Relaxed structures: Cr3Ti on amorphous ZrO2

The learned potential PET-MAD made the oxide and the electrode by melting and quenching. DFT then relaxed the atoms toward forces of 0.1 eV/Å.

A periodic stack of oxide and electrode (Cr68O84Ti23Zr42), relaxed in r2SCAN:
217
Lattice="10.5 0 0 0 10.5 0 0 0 25.6494" pbc="T T T"
Zr 3.66 2.926 0.126
Zr 4.066 9.819 0.067
Zr 1.414 6.273 0.303
O 8.285 7.87 0.747
Zr 9.638 9.606 0.74
Zr 10.306 2.669 0.926
O 3.544 0.912 1.212
Zr 7.02 1.28 1.174
O 5.489 2.942 1.244
O 0.707 4.556 1.195
O 0.471 0.663 1.29
O 0.49 8.034 1.255
O 5.257 8.453 1.261
O 8.244 3.052 1.535
Zr 6.93 4.653 1.818
O 5.162 6.002 1.86
O 7.958 10.058 1.879
O 2.951 3.268 2.073
O 2.374 6.363 2.212
O 2.857 9.128 2.261
Zr 7.187 8.174 2.433
Zr 2.062 0.486 2.615
O 7.802 6.212 2.744
Zr 4.105 7.54 2.865
O 6.093 1.178 3.05
O 0.345 2.708 3.048
Zr 1.552 4.438 3.211
Zr 1.114 7.83 3.25
Zr 4.582 2.749 3.26
O 0.19 6.019 3.537
O 6.084 4.116 3.595
O 0.706 9.819 3.673
O 5.71 8.045 3.938
O 8.54 8.392 3.975
O 8.732 0.944 4.135
O 3.167 1.332 4.098
O 3.358 4.444 4.277
O 2.775 7.623 4.454
O 8.622 4.383 4.603
Zr 8.998 6.428 4.642
Zr 9.763 2.669 4.902
Zr 6.863 0.947 4.975
Zr 9.691 9.835 5.17
O 5.356 2.387 5.287
O 0.854 3.964 5.331
O 0.184 7.868 5.383
Zr 6.718 4.207 5.621
O 5.309 10.209 5.56
O 7.033 6.366 5.689
O 10.496 1.058 6
Zr 3.854 1.024 6.103
O 7.838 2.461 6.057
Zr 6.137 8.353 6.149
Zr 3.055 4.64 6.262
O 7.771 9.908 6.254
Zr 2.137 8.133 6.422
O 2.484 10.091 6.52
O 2.855 2.717 6.624
O 5.025 4.702 6.717
O 1.556 6.041 6.706
O 4.235 7.739 6.695
Cr 10.097 6.962 7.245
Ti 0.232 4.55 7.268
Cr 7.807 6.555 7.443
Cr 8.923 8.868 7.664
Ti 10.373 0.776 7.898
Cr 7.884 2.749 7.997
Cr 2.041 2.273 8.219
Cr 7.524 0 8.335
Cr 2.357 0.125 8.419
Ti 5.619 4.304 8.532
Cr 8.441 4.904 8.641
Cr 1.907 6.26 8.615
Ti 4.301 7.526 8.597
Cr 10.035 3.078 9.124
Cr 6.822 8.449 9.081
Ti 0.69 8.687 9.165
Ti 4.958 10.28 9.164
Cr 8.943 7.2 9.507
Cr 6.356 1.854 9.606
Cr 3.793 2.412 9.781
Cr 1.632 3.953 9.755
Cr 0.135 5.7 9.774
Cr 6.531 6.175 9.952
Cr 8.749 1.467 10.072
Cr 8.993 9.665 10.149
Ti 3.783 5.451 10.431
Ti 1.072 1.306 10.508
Cr 7.532 3.64 10.499
Cr 2.25 7.329 10.619
Cr 2.972 9.743 10.618
Cr 5.403 3.776 11.13
Cr 6.97 10.223 11.114
Ti 4.961 8.108 11.219
Cr 4.64 1.181 11.329
Cr 7.559 7.683 11.348
Cr 8.709 5.543 11.403
Cr 2.746 3.218 11.641
Ti 10.067 3.448 11.727
Cr 10.091 7.405 11.708
Ti 0.688 9.628 11.972
Cr 1.186 5.775 12.062
Cr 9.165 0.908 12.206
Cr 7.155 1.977 12.262
Cr 6.097 5.677 12.291
Cr 2.867 0.582 12.824
Cr 8.669 9.102 12.76
Cr 3.681 5.352 12.97
Ti 2.708 8.061 12.963
Cr 7.605 4.129 13.1
Cr 5.102 10.242 13.086
Cr 0.806 1.533 13.192
Cr 6.535 8.322 13.445
Ti 4.802 2.869 13.479
Cr 10.02 5.262 13.72
Cr 8.241 6.679 13.694
Ti 1.652 3.685 13.845
Cr 7.265 0.44 13.986
Cr 0.17 8.02 13.993
Cr 9.274 2.601 14.227
Cr 4.684 7.09 14.277
Cr 9.805 10.457 14.336
Cr 1.72 6.178 14.627
Cr 1.617 10.09 14.581
Cr 5.915 5.261 14.656
Cr 3.887 9.618 14.868
Cr 6.924 2.683 15.144
Cr 3.471 4.924 15.197
Cr 8.504 8.885 15.275
Cr 8.377 4.749 15.429
Ti 2.629 1.677 15.529
Cr 6.024 9.19 15.525
Cr 5.287 0.829 15.725
Cr 10.421 1.73 15.736
Cr 2.357 7.987 15.696
Cr 9.92 6.791 15.791
Cr 4.667 3.052 15.997
Ti 7.207 7.009 16.109
Ti 0.51 4.292 16.235
Cr 8.143 0.437 16.32
Cr 0.32 9.504 16.432
Ti 4.58 7.144 16.739
Cr 8.417 3.025 16.857
Ti 6.142 4.599 17.141
Cr 9.1 5.486 17.41
Ti 3.252 9.814 17.403
Ti 1.243 7.101 17.54
Cr 6.885 9.47 17.55
Cr 9.2 8.445 17.612
Ti 0.799 1.265 17.723
Cr 3.824 1.978 17.751
Ti 6.255 1.655 17.955
O 7.05 3.441 18.533
O 5.122 5.595 18.788
O 5.976 0.01 19.054
Zr 7.007 6.788 19.063
O 0.038 7.93 19.076
O 7.816 8.664 19.14
O 2.103 6.319 19.291
O 8.635 5.558 19.424
O 3.255 2.575 19.478
O 3.098 9.327 19.562
O 0.856 1.213 19.651
Zr 3.842 7.255 19.724
Zr 0.898 9.639 19.834
Zr 5.026 3.708 19.926
Zr 0.173 5.958 19.904
O 7.995 1.635 20.034
Zr 4.221 0.618 20.126
Zr 8.456 3.533 20.212
O 0.155 3.896 20.167
Zr 7.499 10.304 20.458
O 5.771 7.353 20.607
O 9.517 9.906 20.638
Zr 1.765 2.813 20.793
O 3.41 4.471 21.116
O 6.641 4.257 21.196
O 5.185 1.963 21.416
O 5.672 9.935 21.562
O 2.541 1.139 21.762
O 10.297 6.245 21.803
O 3.556 7.623 21.831
O 1.039 8.96 21.99
O 9.062 3.336 22.208
Zr 5.678 8.029 22.54
O 7.832 0.338 22.621
O 7.897 8.193 22.554
Zr 9.582 9.455 22.581
O 1.492 3.607 22.779
Zr 3.186 4.938 23.071
O 10.426 0.779 23.197
Zr 5.555 0.877 23.171
O 5.037 5.997 23.24
Zr 6.434 4.404 23.287
Zr 10.187 4.889 23.271
O 8.114 5.5 23.349
Zr 2.441 8.299 23.335
O 4.421 9.373 23.62
Zr 1.866 1.229 23.709
Zr 8.781 1.913 23.659
O 1.756 6.326 23.716
O 4.468 3.605 23.822
O 6.801 2.462 23.861
O 3.878 1.28 24.331
Zr 8.284 7.216 24.498
O 6.279 7.711 24.518
O 9.675 8.839 24.513
O 2.056 9.932 24.583
O 9.751 3.371 24.72
O 10.063 6.123 24.917
O 1.707 2.455 25.317
O 3.223 7.727 25.325
O 5.953 0.306 25.405
O 3.262 5.074 25.427
O 6.58 5.165 25.455
O 8.816 1.018 25.587
Zr 4.951 6.514 25.571

A periodic stack of oxide and electrode (Cr68O84Ti23Zr42), relaxed in r2SCAN:
217
Lattice="10.5 0 0 0 10.5 0 0 0 25.7707" pbc="T T T"
O 5.811 10.435 0.035
Zr 6.942 5.709 0.221
O 8.338 7.372 0.241
O 8.254 9.857 0.215
Zr 1.937 3.055 0.49
O 3.087 1.301 0.599
Zr 9.346 3.489 0.842
Zr 7.322 1 0.939
O 0.515 4.762 1.142
O 3.033 6.694 1.372
O 0.302 2.188 1.605
O 0.208 7.332 1.606
Zr 9.127 8.771 1.687
O 8.503 5.198 1.771
Zr 2.062 8.678 1.779
O 3.33 3.476 1.994
O 5.861 5.066 2.075
O 0.416 9.844 2.077
O 8.04 2.706 2.209
O 5.899 1.296 2.426
O 3.705 9.818 2.451
O 8.495 0.206 2.585
Zr 3.894 1.431 2.579
Zr 3.862 5.381 2.746
O 8.142 7.779 3.045
Zr 0.028 5.803 3.065
Zr 0.005 1.002 3.293
O 2.041 1.134 3.433
Zr 7.353 4.389 3.41
O 1.845 5.254 3.625
O 2.22 8.146 3.688
O 4.756 6.991 3.831
O 6.018 9.651 4.007
Zr 7.186 0.929 4.194
O 9.287 4.646 4.176
Zr 4.171 8.871 4.233
O 6.541 2.912 4.553
O 4.219 1.37 4.689
O 4.15 4.496 4.655
O 10.349 7.036 4.767
Zr 7.175 8.137 4.767
O 9.168 1.592 4.934
O 7.046 5.924 4.929
O 1.052 2.796 5.019
O 0.581 10.225 4.96
O 8.298 9.744 5.055
Zr 2.255 1.101 5.52
Zr 2.255 4.48 5.601
Zr 1.358 8.176 5.597
Zr 5.046 6.002 5.842
O 3.035 9.614 5.805
O 2.755 6.618 5.954
Zr 8.995 5.9 6.104
O 5.316 8.079 6.148
O 6.665 0.963 6.244
Zr 5.226 2.477 6.24
Zr 9.97 2.946 6.404
O 0.332 4.906 6.359
Zr 9.503 10.387 6.505
O 3.114 2.766 6.586
O 8.272 4.022 6.583
O 8.067 7.655 6.613
O 5.697 4.319 7.023
O 0.048 8.756 7.017
O 0.644 1.232 7.113
Cr 4.122 9.591 7.489
Ti 2.861 6.612 7.957
Ti 6.726 0.522 8.127
Cr 0.723 5.136 8.2
Cr 5.046 7.569 8.178
Ti 7.59 4.224 8.364
Ti 2.48 2.669 8.489
Ti 7.852 7.642 8.535
Ti 4.797 4.902 8.67
Ti 0.288 8.778 8.912
Ti 0.057 1.26 9.075
Cr 4.457 0.699 9.163
Cr 9.406 5.804 9.235
Cr 3.071 8.951 9.196
Cr 5.756 8.994 9.627
Cr 8.315 1.937 9.749
Cr 10.313 3.743 9.675
Cr 8.498 9.877 9.83
Cr 6.161 2.498 9.91
Cr 1.186 6.66 9.938
Cr 2.417 0.373 10.177
Cr 2.263 4.766 10.236
Cr 3.917 3.292 10.303
Cr 6.311 6.415 10.261
Cr 6.538 0.278 10.764
Ti 3.826 6.883 10.761
Ti 9.507 7.705 11.093
Ti 8.103 4.821 11.162
Cr 1.851 8.577 11.2
Cr 0.343 10.394 11.246
Cr 5.411 4.766 11.256
Ti 1.554 2.382 11.399
Cr 4.347 9.455 11.414
Cr 9.482 2.465 11.729
Cr 0.035 4.876 11.761
Cr 8.735 0.142 11.948
Ti 4.472 1.496 12.024
Cr 7.097 2.551 12.047
Ti 6.923 8.299 12.112
Cr 2.597 4.625 12.489
Cr 1.323 6.585 12.524
Cr 2.423 0.082 12.806
Cr 6.532 0.215 13.084
Cr 4.785 6.753 13.234
Cr 6.797 5.577 13.316
Cr 2.828 8.105 13.281
Cr 8.88 6.788 13.391
Ti 0.22 8.841 13.418
Ti 4.843 3.872 13.525
Cr 0.358 0.879 13.558
Cr 8.652 4.162 13.611
Cr 0.366 3.224 13.702
Cr 4.649 9.534 13.84
Cr 8.73 1.622 14.13
Cr 2.501 2.294 14.079
Cr 6.491 2.261 14.402
Cr 2.917 5.537 14.401
Cr 0.134 5.583 14.402
Cr 8.536 9.758 14.419
Cr 4.36 1.208 14.691
Ti 6.546 7.974 14.975
Cr 2.245 10.123 15.029
Cr 1.281 7.432 15.245
Cr 6.644 0.232 15.431
Cr 3.747 7.858 15.44
Cr 5.261 5.803 15.49
Cr 8.183 5.932 15.535
Cr 9.407 3.737 15.781
Cr 1.492 3.859 15.771
Cr 6.834 4.105 15.786
Cr 4.13 3.763 15.911
Cr 9.627 7.811 15.899
Cr 10.302 9.995 15.93
Cr 0.636 1.789 15.97
Ti 8.461 1.532 16.589
Cr 3.064 1.788 16.605
Cr 2.816 5.901 16.623
Ti 4.457 9.94 16.778
Ti 7.828 9.25 16.992
Ti 5.698 2.186 17.123
Ti 0.069 5.637 17.111
Cr 4.513 7.364 17.336
Cr 1.829 10.387 17.286
Cr 7.272 6.453 17.431
Cr 1.818 8.152 17.352
Cr 7.742 4.27 17.829
Cr 10.274 3.082 17.961
Cr 2.28 3.54 17.98
Ti 5.023 4.858 17.979
Cr 10.251 0.752 18.379
O 4.772 9.094 18.524
O 7.765 8.044 18.621
Cr 1.674 1.423 18.842
O 6.123 3.315 18.799
O 0.671 4.826 18.853
Zr 9.871 8.097 18.951
Zr 2.411 6.117 19.343
O 3.599 4.379 19.366
O 8.771 3.55 19.452
O 1.385 7.974 19.556
Zr 2.988 9.333 19.672
O 9.627 10.033 19.661
Zr 6.161 8.362 19.797
O 9.374 6.402 20.349
Zr 3.883 2.668 20.423
O 3.83 7.272 20.387
O 2.597 0.858 20.472
O 5.542 1.52 20.636
Zr 10.204 4.587 20.615
Zr 7.058 3.076 20.663
O 7.236 9.827 20.732
O 4.694 9.404 21.175
O 6.414 7.018 21.311
O 1.548 5.508 21.394
O 5.459 3.889 21.644
Zr 9.055 10.215 21.729
O 0.777 9.777 21.866
O 7.797 1.733 22.031
O 8.332 4.355 22.021
Zr 5.957 0.185 22.204
Zr 1.407 1.254 22.229
O 2.877 3.036 22.172
O 0.264 3.292 22.179
Zr 8.208 6.478 22.233
O 9.238 8.255 22.162
Zr 4.517 7.463 22.255
Zr 0.728 7.992 22.934
O 9.992 1.068 23.049
Zr 1.653 4.556 23.217
O 10.221 6.066 23.247
O 2.744 7.892 23.17
O 7.532 9.911 23.311
O 4.149 5.762 23.428
Zr 9.093 2.838 23.463
O 5.052 1.52 23.591
Zr 4.801 3.636 23.586
O 2.437 0.626 23.705
O 5.078 9.078 23.669
O 7.179 6.898 23.859
O 0.404 3.271 24.727
O 3.054 3.664 24.688
O 1.73 5.932 24.797
O 0.211 8.226 24.77
Zr 6.907 8.744 24.844
Zr 3.936 0.101 24.888
O 6.086 4.211 24.939
O 8.765 4.807 25.052
Zr 3.492 7.001 25.139
O 8.32 2.17 25.307
Zr 10.233 6.313 25.43
O 3.004 8.908 25.692
O 5.485 7.162 25.757

A periodic stack of oxide and electrode (Cr68O84Ti23Zr42), relaxed in r2SCAN:
217
Lattice="10.5 0 0 0 10.5 0 0 0 25.122" pbc="T T T"
O 3.039 2.683 0.138
O 5.649 5.869 0.247
Zr 7.705 9.945 0.212
Zr 7.717 2.688 0.3
O 9.559 3.744 0.272
Zr 3.943 4.66 0.282
O 1.71 8.703 0.5
O 5.597 3.035 0.651
O 0.934 1.246 0.871
O 9.674 9.322 0.93
O 2.918 6.259 1.089
O 3.406 0.319 1.227
O 6.234 0.61 1.214
O 8.727 1.124 1.171
O 8 6.426 1.211
O 0.264 6.314 1.675
Zr 6.045 7.262 1.671
O 1.32 3.813 1.75
O 4.663 8.689 1.886
O 7.365 8.849 2.144
Zr 2.523 2.078 2.2
O 7.715 3.607 2.17
Zr 2.64 9.053 2.302
O 3.895 4.2 2.417
Zr 9.755 4.271 2.361
Zr 10.12 0.413 2.478
Zr 9.22 7.584 2.472
Zr 5.857 3.204 2.937
Zr 2.216 5.499 2.91
O 4.446 1.727 2.994
Zr 5.526 10.375 2.996
O 1.683 0.38 3.17
O 0.161 8.894 3.245
O 10.132 2.441 3.31
O 8.868 5.741 3.472
O 5.958 6.614 3.504
O 2.429 7.435 3.536
O 6.792 1.512 3.771
O 3.827 9.806 3.986
O 0.526 4.782 4.168
O 9.285 0.222 4.345
O 2.34 2.576 4.343
O 8.71 7.838 4.69
O 6.474 9.626 4.717
O 5.686 3.867 4.825
O 3.089 5.377 4.873
Zr 6.59 7.598 5.119
Zr 2.694 0.494 5.164
Zr 0.4 2.923 5.236
Zr 7.598 0.634 5.375
Zr 10.265 9.11 5.377
Zr 9.433 5.84 5.452
Zr 3.794 3.603 5.551
Zr 2.842 7.28 5.705
O 1.864 9.177 5.758
O 9.031 3.78 5.925
O 0.519 7.052 5.883
O 0.81 1.012 6.029
O 4.148 1.558 6.021
O 4.759 7.909 5.96
O 7.303 5.942 6.125
Zr 7.014 3.966 6.731
O 8.757 9.801 6.653
O 6.847 1.842 6.841
O 1.815 3.441 6.902
O 4.772 3.77 7.345
Cr 9.977 0.59 7.627
Cr 0.835 6.43 7.738
Cr 1.705 9.237 7.727
Ti 5.061 8.511 7.831
Ti 4.917 1.592 7.863
Ti 10.218 3.856 7.897
Cr 6.998 6.598 8.016
Ti 1.674 1.713 8.112
Ti 2.932 4.422 8.344
Ti 8.097 9.071 8.387
Cr 2.768 7.489 8.517
Ti 7.843 1.656 8.636
Cr 8.7 6.357 8.909
Cr 3.102 10.258 9.04
Cr 5.549 4.087 9.091
Cr 0.203 7.593 9.219
Cr 4.853 6.352 9.44
Cr 10.49 10.296 9.365
Cr 7.934 4.042 9.556
Cr 10.053 2.221 9.882
Cr 3.662 2.057 9.998
Cr 10.404 5.034 10.014
Cr 5.497 10.497 9.981
Cr 6.307 2.231 10.3
Cr 6.507 8.236 10.397
Cr 4.243 8.39 10.402
Cr 1.818 8.784 10.377
Ti 1.664 3.541 10.547
Cr 6.78 5.962 10.502
Cr 2.661 6.243 10.471
Cr 7.7 0.274 10.887
Cr 4.258 4.187 10.903
Cr 1.512 0.978 10.983
Ti 9.148 8.49 11.018
Cr 8.803 3.209 11.504
Cr 8.865 5.741 11.481
Cr 0.748 6.925 11.606
Cr 3.324 10.453 11.706
Cr 9.738 0.717 11.83
Cr 5.065 1.774 12.075
Ti 6.544 4.058 12.285
Ti 4.966 6.466 12.263
Cr 2.905 2.414 12.508
Cr 2.413 5.349 12.459
Cr 3.007 7.881 12.463
Cr 1.042 9.273 12.546
Ti 5.384 9.549 12.59
Cr 7.774 9.335 12.913
Cr 7.148 1.462 12.953
Ti 0.474 2.746 13.017
Cr 10.331 5.26 13.044
Ti 7.538 6.631 13.323
Cr 9.837 7.622 13.341
Cr 4.198 4.002 13.498
Cr 1.625 0.57 13.775
Cr 9.664 10.059 13.888
Cr 4.23 0.823 14.184
Cr 1.53 7.132 14.19
Cr 9.053 1.721 14.322
Cr 3.052 9.255 14.311
Ti 8.302 4.104 14.515
Cr 5.717 2.649 14.637
Ti 1.914 4.679 14.732
Cr 5.848 5.186 14.671
Cr 7.066 10.283 14.704
Cr 3.684 6.351 14.796
Ti 5.547 7.9 14.959
Cr 2.714 2.372 15.139
Cr 9.816 6.371 15.275
Cr 8.312 8.343 15.282
Cr 0.65 8.899 15.341
Cr 0.339 1.325 15.646
Cr 10.477 3.804 15.578
Cr 7.297 1.751 15.927
Cr 5.061 10.204 15.957
Cr 4.195 4.045 16.122
Cr 7.356 6.213 16.151
Cr 3.182 8.035 16.336
Ti 2.453 0.294 16.453
Cr 4.708 1.795 16.725
Ti 9.079 10.288 16.698
Cr 6.872 3.771 16.78
Cr 1.251 6.488 16.772
Cr 9.474 2.646 16.983
Cr 9.333 5.36 17.026
Cr 5.198 5.966 16.997
Cr 9.329 7.718 17.257
Ti 1.59 3.743 17.413
O 3.729 4.731 17.919
Ti 6.122 7.997 17.927
Ti 1.294 8.793 17.874
Ti 6.797 1.4 18.268
O 9.939 9.384 18.426
O 2.126 0.058 18.51
O 1.448 5.443 18.467
O 4.788 1.706 18.724
O 10.484 2.916 18.671
O 6.993 3.335 18.748
Zr 3.309 6.74 18.777
Zr 4.222 10.115 18.797
Zr 0.244 0.866 18.965
Zr 7.582 5.438 19.027
O 6.468 10.08 19.042
Zr 4.958 3.736 19.171
O 4.708 8.194 19.492
Zr 0.17 6.657 19.677
O 7.064 7.385 19.727
Zr 8.273 9.212 19.712
O 9.363 5.04 19.939
O 1.842 8.062 20.171
O 9.42 0.385 20.542
O 1.344 1.844 20.455
Zr 0.11 3.588 20.748
O 6.182 4.733 20.796
O 3.82 5.997 20.799
O 9.517 7.923 20.886
O 3.853 0.03 20.952
O 3.944 3.241 21.029
O 1.092 5.319 21.14
Zr 5.636 6.943 21.13
O 6.703 1.641 21.506
Zr 2.814 1.637 21.797
O 7.405 9.487 21.755
O 9.163 2.993 21.853
Zr 2.548 8.612 22.038
O 4.635 8.395 22.159
Zr 8.654 1.132 22.298
Zr 5.882 3.361 22.306
Zr 2.744 5.02 22.314
Zr 5.589 10.334 22.257
O 7.249 6.668 22.476
O 1.674 3.175 22.639
Zr 8.915 8.073 22.8
O 4.599 1.692 23.041
O 2.189 10.458 23.026
O 2.602 6.926 23.157
O 0.605 8.408 23.25
O 4.447 4.499 23.375
O 9.135 9.952 23.611
O 10.421 1.517 23.653
O 7.213 3.996 23.768
O 7.354 1.236 24.012
O 9.617 6.472 24.004
O 5.424 9.993 24.173
O 1.829 4.918 24.359
Zr 7.611 5.942 24.389
Zr 0.549 10.174 24.437
O 7.455 8.123 24.506
Zr 0.901 3.009 24.703
Zr 1.133 6.855 24.805
Zr 4.689 1.169 25.091

A periodic stack of oxide and electrode (Cr68O84Ti23Zr42), relaxed in r2SCAN:
217
Lattice="10.5 0 0 0 10.5 0 0 0 25.0608" pbc="T T T"
Zr 7.25 8.878 0.025
O 8.622 3.151 0.148
O 6.123 4.005 0.083
Zr 7.753 5.462 0.144
Zr 6.78 1.917 0.195
O 8.127 0.251 0.282
Zr 3.99 10.132 0.471
Zr 4.372 4.962 0.811
O 8.498 7.499 1.117
O 10.453 1.59 1.155
O 0.281 4.22 1.22
O 2.617 0.944 1.426
O 2.853 3.769 1.508
O 10.464 9.433 1.474
O 5.177 1.168 1.583
O 5.811 9.097 1.553
O 5.762 6.244 1.738
O 0.497 6.863 1.844
O 3.24 6.269 1.954
O 3.235 9.044 2.004
O 8.096 4.767 2.087
O 7.505 1.967 2.221
Zr 9.244 3.013 2.232
Zr 1.528 5.2 2.463
Zr 0.957 0.425 2.595
Zr 3.757 2.237 2.681
O 5.103 3.815 2.665
Zr 4.528 7.789 2.763
Zr 9.478 8.111 2.911
Zr 6.578 0.286 3.104
O 8.272 9.694 3.23
Zr 6.508 5.072 3.314
O 10.331 4.244 3.669
O 10.1 1.659 3.798
O 2.146 1.769 3.841
O 7.921 6.77 3.894
O 0.306 9.572 4.147
O 5.658 9.105 4.221
O 4.956 1.241 4.271
O 2.278 4.567 4.335
O 5.335 6.399 4.435
O 10.497 7.043 4.488
O 3.082 7.629 4.465
O 7.475 1.154 4.78
O 7.514 4.108 4.852
Zr 0.916 2.977 5.016
Zr 9.263 5.507 4.98
Zr 9.207 0.228 5.262
Zr 3.579 5.782 5.456
Zr 1.444 8.303 5.525
Zr 6.746 7.626 5.599
O 2.572 10.091 5.673
Zr 4.566 10.186 5.729
Zr 6.301 2.565 5.843
O 4.635 3.93 5.752
O 8.273 8.999 5.877
O 10.189 4.182 6.295
O 1.832 6.469 6.418
O 8.374 6.514 6.497
O 5.166 8.428 6.717
O 2.119 2.803 6.787
O 6.104 0.445 6.929
Ti 2.059 0.804 7.1
Ti 9.035 3.126 7.434
Ti 3.899 3.428 7.47
Ti 8.931 8.307 7.613
Cr 7.275 5.582 7.778
Cr 4.732 6.89 8.021
Cr 10.133 0.673 8.063
Cr 7.499 1.021 8.115
Cr 2.561 6.896 8.082
Cr 4.745 1.178 8.263
Ti 5.938 9.332 8.412
Cr 6.697 3.114 8.591
Cr 0.045 5.802 8.632
Ti 1.219 3.088 8.696
Cr 0.799 9.106 8.828
Cr 3.036 9.138 8.765
Cr 7.196 7.212 9.236
Cr 5.651 5.159 9.375
Cr 2.742 0.912 9.491
Cr 8.421 4.935 9.506
Cr 3.066 5.233 9.466
Cr 8.832 9.978 9.467
Cr 4.584 2.847 9.802
Ti 9.075 2.455 10.015
Cr 6.779 1.119 10.246
Cr 9.403 7.097 10.158
Cr 1.558 7.287 10.259
Cr 0.623 0.68 10.36
Cr 4.735 0.054 10.485
Cr 0.516 4.875 10.483
Ti 4.41 7.558 10.47
Cr 2.387 3.061 10.823
Ti 7.097 8.979 11.025
Cr 6.777 3.707 11.099
Cr 2.265 9.385 11.126
Cr 6.89 6.147 11.331
Cr 10.179 8.804 11.448
Cr 4.514 4.648 11.48
Cr 8.935 0.565 11.587
Cr 4.731 1.927 11.853
Cr 2.553 5.621 11.908
Cr 9.055 4.756 12.022
Ti 0.243 2.502 12.211
Cr 2.525 0.953 12.296
Cr 0.398 6.417 12.284
Cr 7.896 2.618 12.596
Cr 6.475 0.723 12.658
Cr 8.664 7.244 12.661
Ti 4.538 9.562 12.819
Cr 4.972 6.476 12.869
Cr 2.377 7.83 12.866
Cr 0.396 10.417 12.91
Cr 2.944 3.171 13.01
Cr 6.485 7.935 13.342
Cr 1.044 4.348 13.512
Ti 8.282 9.658 13.53
Ti 5.546 3.671 13.651
Cr 7.551 5.36 13.668
Cr 10.473 8.049 14.002
Cr 2.254 9.866 14.082
Cr 9.101 1.357 14.17
Cr 3.733 5.246 14.286
Cr 9.457 3.544 14.442
Cr 9.819 5.826 14.489
Cr 4.214 1.458 14.601
Cr 1.747 6.185 14.604
Cr 6.634 1.506 14.825
Ti 1.32 1.657 14.874
Ti 4.335 7.801 15.075
Cr 6.02 9.88 15.111
Cr 6.039 5.944 15.322
Cr 7.363 3.481 15.384
Cr 10.254 9.909 15.352
Cr 2.968 3.423 15.477
Ti 8.098 7.788 15.554
Cr 1.778 8.279 15.703
Cr 3.694 10.2 16.033
Cr 7.95 10.244 16.176
Ti 0.598 4.158 16.348
Ti 8.258 5.306 16.515
Ti 4.967 3.955 16.722
Ti 8.819 2.14 16.816
Cr 2.794 6.003 16.771
Cr 1.31 10.131 16.783
Cr 3.225 1.653 17.013
Ti 0.155 6.976 16.965
Ti 5.766 1.25 17.188
Cr 5.165 6.356 17.299
Cr 3.162 8.02 17.408
Ti 5.83 8.838 17.45
Cr 9.322 9.431 17.686
O 10.242 3.365 17.989
O 7.505 2.151 18.424
O 8.195 5.438 18.429
O 0.619 10.138 18.561
O 5.056 4.74 18.824
O 5.759 10.382 18.825
O 2.701 1.462 18.869
Zr 0.552 1.667 18.927
O 6.069 7.367 18.916
O 0.007 6.849 19.064
Zr 8.161 7.369 19.071
Zr 7.809 0.291 19.176
Zr 7.012 3.956 19.165
O 2.886 8.279 19.302
Zr 0.477 4.823 19.461
Zr 3.514 3.281 19.691
Zr 3.778 10.271 19.682
O 9.107 9.174 19.849
O 2.637 5.313 19.87
Zr 4.22 6.649 19.861
Zr 0.809 8.622 19.914
O 9.461 1.406 20.167
O 1.433 3.096 20.223
O 8.863 4.181 20.489
O 6.471 3.219 20.968
O 2.103 10.01 20.985
O 4.154 1.412 21.095
O 7.28 0.279 21.233
O 8.316 7.141 21.267
O 4.763 9.236 21.334
O 5.47 5.99 21.4
O 0.544 5.573 21.483
Zr 8.441 2.246 21.74
O 3.675 3.85 21.729
O 3.239 7.246 21.78
O 0.27 8.528 21.839
Zr 8.719 9.195 22.004
Zr 9.079 5.468 22.138
Zr 5.564 0.269 22.443
Zr 2.34 5.489 22.419
O 9.292 0.532 22.799
Zr 2.818 2.122 22.842
O 9.682 3.415 22.767
Zr 5.599 3.961 22.786
Zr 2.365 8.922 22.78
Zr 5.27 7.37 22.901
O 6.795 8.954 22.949
O 7.392 4.892 23.111
O 6.856 2.086 23.16
O 3.372 0.206 23.424
O 1.897 3.922 23.641
O 1.026 1.531 23.832
O 4.328 5.513 23.803
O 1.633 6.837 23.811
O 4.418 2.549 23.867
O 9.184 8.721 24.025
O 4.034 8.438 24.132
O 9.57 5.846 24.204
O 6.59 6.98 24.432
O 1.202 9.317 24.384
O 5.777 0.119 24.482
Zr 0.181 3.256 24.509
Zr 10.133 0.137 24.649
Zr 0.166 7.528 25.005
